Relaxed structures: Zn0.625Mg0.375S0.875Te0.125/ZnSe0.9375Te0.0625 on ZnSe0.9375Te0.0625(001)

Each layer is strained to the substrate's lattice, and an alloy is one quasirandom cell.

Bulk Zn0.625Mg0.375S0.875Te0.125, strained in its (001) plane (6 Mg, 14 S, 2 Te and 10 Zn atoms), relaxed in r2SCAN+rVV10:
32
Lattice="8.0257 0 0 0 8.0257 0 0 0 10.8312" pbc="T T T"
Zn 4.045 0.028 0.735
Zn 8 0.029 0.726
Zn 4.044 3.977 0.659
Zn 7.999 3.977 0.661
S 1.998 0 1.911
S 2.002 4.006 1.9
S 6.036 0.064 1.986
S 6.03 3.927 1.98
Mg 1.99 1.99 3.291
Zn 6.054 1.976 3.314
Mg 1.956 6.029 3.291
Mg 6.05 6.025 3.295
S 4.073 1.911 4.566
S 4.005 6.114 4.596
S 7.969 1.949 4.69
S 8.015 6.082 4.75
Mg 4.027 4.006 5.739
Zn 8 3.994 5.881
Mg 4.02 0.007 6.127
Zn 7.997 0.025 6.144
S 1.942 0.052 7.473
Te 1.989 3.991 7.481
Te 6.028 4.017 7.532
S 6.071 8.023 7.538
Zn 1.986 1.872 8.949
Zn 6.04 1.861 8.963
Mg 2.001 6.213 9.045
Zn 6.048 6.167 8.977
S 0.001 1.958 10.239
S 4.014 1.951 10.219
S 4.105 6.06 10.31
S 7.952 6.053 10.33

A superlattice of the two layers (9 Mg, 22 S, 23 Se, 3 Te and 39 Zn atoms), relaxed in r2SCAN:
96
Lattice="8.0257 0 0 0 8.0257 0 0 0 33.2836" pbc="T T T"
Zn 4.022 0.023 0.635
Zn 8.011 0.016 0.61
Zn 4.023 3.999 0.686
Zn 8.013 4.013 0.68
S 1.989 0.003 1.856
S 6.033 0.061 1.895
S 1.995 4.022 1.95
S 6.028 3.969 1.988
Mg 1.967 1.969 3.283
Zn 6.046 1.972 3.269
Mg 1.97 6.07 3.297
Mg 6.047 6.073 3.291
S 4.069 1.911 4.55
S 4.013 6.132 4.619
S 7.949 1.944 4.68
S 8.016 6.094 4.746
Mg 4.038 4.003 5.743
Zn 7.998 3.995 5.88
Mg 4.032 0.032 6.148
Zn 7.996 0.027 6.155
S 1.944 0.054 7.487
Te 1.989 3.983 7.491
S 6.075 0 7.56
Te 6.031 4.02 7.554
Zn 1.98 1.868 8.982
Zn 6.042 1.86 8.994
Zn 6.043 6.171 9.012
Mg 1.985 6.212 9.058
S 4.012 1.937 10.256
S 8.024 1.944 10.293
S 4.088 6.075 10.341
S 7.951 6.072 10.379
Zn 4.039 3.978 11.51
Zn 7.998 3.981 11.532
Zn 4.041 0.028 11.639
Zn 7.996 0.029 11.653
S 6.013 3.934 12.837
S 2.011 4.004 12.76
S 2.01 0.001 12.857
S 6.015 0.07 12.934
Mg 2.009 2.026 14.201
Zn 6.014 2.027 14.232
Mg 2.011 5.991 14.195
Mg 6.015 5.99 14.202
S 4.064 2.01 15.558
S 7.972 2.01 15.554
S 0 5.997 15.585
S 4.013 6.004 15.587
Zn 4.032 0.001 16.832
Zn 8.011 8.021 16.824
Zn 4.03 3.997 16.853
Zn 8.008 3.993 16.854
Se 2.01 8.022 18.234
Se 2.01 3.997 18.254
Se 6.018 4.005 18.283
Se 6.022 8.013 18.262
Zn 2.023 1.989 19.662
Zn 6.009 1.988 19.675
Zn 2.015 6.017 19.663
Zn 6.023 6.016 19.687
Se 0.007 1.997 21.057
Se 4.013 1.992 21.097
Se 0.012 6.014 21.093
Se 4.013 6.01 21.099
Zn 0.011 0.015 22.487
Zn 0.011 3.983 22.483
Zn 4.017 3.998 22.515
Zn 4.016 8.014 22.519
Se 1.995 0.016 23.921
Se 6.043 0.015 23.915
Se 1.996 3.979 23.919
Se 6.043 3.979 23.914
Zn 1.921 6.01 25.286
Zn 6.109 6.01 25.284
Zn 2.006 1.997 25.386
Zn 6.029 1.996 25.384
Se 0.004 2 26.813
Se 4.016 2 26.811
Se 0.001 6.019 26.801
Te 4.015 6.022 26.801
Zn 0.002 4.011 28.227
Zn 0.002 8.023 28.24
Zn 4.011 0.084 28.332
Zn 4.011 3.928 28.313
Se 1.984 0.014 29.71
Se 6.04 0.018 29.704
Se 1.986 4.009 29.687
Se 6.038 4.006 29.68
Zn 1.986 2.026 31.116
Zn 6.038 2.026 31.114
Zn 2.009 6.013 31.116
Zn 6.011 6.014 31.1
Se 4.013 2.028 32.508
Se 8.023 2.035 32.528
Se 4.02 6.009 32.535
Se 8.013 6.008 32.52
